Relaxed structures from a DFT study of the aqueous cleavage of the B-O bond of B(OH)2-OSi(OH)3 (a cluster model of borosilicate glass) by acetic acid; 3 further explicit waters

They can include metastable forms and fragments. Learned potentials proposed many of the starting structures.

The reactants' complex (1 B, 2 C, 15 H, 11 O and 1 Si atoms, singlet), relaxed in B3LYP-D4 in a continuum of water:
30
pbc="F F F"
O -1.647 -2.914 1.13
Si -0.982 -1.87 0.085
O -1.676 -2.173 -1.348
O 0.668 -2.004 -0.006
O -1.187 -0.31 0.509
B -0.875 0.63 1.459
O -0.937 1.958 1.183
O -0.504 0.206 2.719
O 2.194 0.171 -0.053
C 1.854 1.124 -0.897
C 2.516 2.441 -0.633
O 1.033 0.951 -1.8
O -0.284 -0.975 -3.29
O -1.144 -2.32 3.694
O -1.273 2.529 -1.443
H -1.469 -2.782 2.102
H -1.237 -1.749 -2.137
H 1.062 -2.84 -0.301
H -1.136 2.16 0.232
H -0.3 0.933 3.326
H 1.644 -0.66 -0.165
H 2.469 3.079 -1.523
H 1.966 2.932 0.188
H 3.554 2.299 -0.303
H -0.802 -0.45 -3.918
H 0.229 -0.316 -2.769
H -0.354 -2.759 4.047
H -0.862 -1.397 3.506
H -2.032 2.072 -1.837
H -0.489 2.033 -1.758

The products' complex (1 B, 2 C, 15 H, 11 O and 1 Si atoms, singlet), relaxed in B3LYP-D4 in a continuum of water:
30
pbc="F F F"
O -0.508 -2.312 3.589
Si -0.388 -1.596 2.121
O -0.319 -2.776 0.994
O -1.777 -0.72 2.011
O 0.895 -0.596 2.038
B -0.885 1.177 -0.734
O -1.398 1.557 0.473
O -1.413 0.176 -1.473
O 0.685 3.232 0.383
C 0.981 2.763 -0.705
C 2.163 3.173 -1.522
O 0.254 1.793 -1.292
O -3.378 -1.138 -0.253
O 2.413 -0.666 -0.17
O 0.385 -1.956 -1.512
H 0.151 -2.98 3.828
H -0.084 -2.541 0.062
H -1.687 0.176 1.617
H -0.859 2.281 0.857
H -2.193 -0.29 -1.051
H -2.946 -1.185 0.628
H 2.711 3.983 -1.027
H 2.819 2.299 -1.663
H 1.824 3.49 -2.52
H -3.437 -2.056 -0.558
H -0.262 -1.249 -1.724
H 1.477 -0.595 1.229
H 1.788 -1.116 -0.785
H 2.562 0.21 -0.557
H 0.425 -2.538 -2.285

An intermediate (1 B, 2 C, 15 H, 11 O and 1 Si atoms, singlet), relaxed in B3LYP-D4 in a continuum of water:
30
pbc="F F F"
O -2.278 2.586 0.281
Si -0.905 2.022 0.959
O -1.235 1.263 2.395
O 0.016 3.356 1.165
O -0.189 0.893 0.051
B 1.203 0.399 0.128
O 1.269 -0.958 0.697
O 1.978 1.33 0.902
O 1.036 -1.661 -1.917
C 1.6 -0.588 -2.173
C 2.185 -0.286 -3.525
O 1.745 0.377 -1.301
O -2.243 -2.498 1.129
O -0.461 -1.266 2.475
O -1.7 -1.125 -1.129
H -3.058 2.011 0.248
H -1.65 1.747 3.126
H 0.965 3.135 1.227
H 1.067 -1.599 -0.014
H 2.86 0.991 1.106
H -0.944 -1.578 -1.545
H 2.079 -1.145 -4.197
H 1.67 0.589 -3.952
H 3.247 -0.019 -3.415
H -1.217 -1.787 1.998
H -3.153 -2.314 1.409
H 0.31 -1.173 1.751
H -0.805 -0.331 2.589
H -1.265 -0.342 -0.723
H -2.127 -2.03 0.256

An intermediate (1 B, 2 C, 15 H, 11 O and 1 Si atoms, singlet), relaxed in B3LYP-D4 in a continuum of water:
30
pbc="F F F"
O 2.63 -0.639 0.866
Si 1.444 -1.686 0.509
O 1.002 -2.613 1.755
O 1.927 -2.641 -0.719
O 0.152 -0.774 -0.065
B -0.575 0.47 0.589
O -0.053 0.682 1.904
O -1.983 0.225 0.585
O 1.872 1.752 -0.178
C 0.803 2.121 -0.67
C 0.714 3.229 -1.679
O -0.36 1.591 -0.365
O -3.053 -0.063 -1.908
O -0.7 -1.23 -2.335
O -0.286 -1.345 3.715
H 2.484 0.274 0.517
H 0.552 -2.205 2.547
H 1.462 -3.473 -0.894
H 0.815 1.11 1.928
H -2.238 -0.45 1.231
H -2.789 0.05 -0.96
H 1.704 3.654 -1.878
H 0.28 2.832 -2.61
H 0.033 4.01 -1.308
H -3.815 -0.662 -1.895
H 0.238 -1.178 4.513
H -0.19 -0.741 -3.001
H -0.201 -0.977 -1.069
H -0.256 -0.503 3.199
H -1.612 -0.818 -2.325

A reactant or product on its own (1 B, 2 C, 5 H and 4 O atoms, singlet), relaxed in B3LYP-D4 in a continuum of water:
12
pbc="F F F"
C -1.33 0.617 1.584
C -0.113 0.475 0.727
O 0.954 1.032 0.929
O -0.307 -0.349 -0.321
B 0.661 -0.67 -1.296
O 0.208 -1.519 -2.254
O 1.925 -0.18 -1.279
H -2.16 1.002 0.971
H -1.63 -0.377 1.952
H -1.131 1.291 2.424
H 0.872 -1.733 -2.928
H 2.05 0.411 -0.508
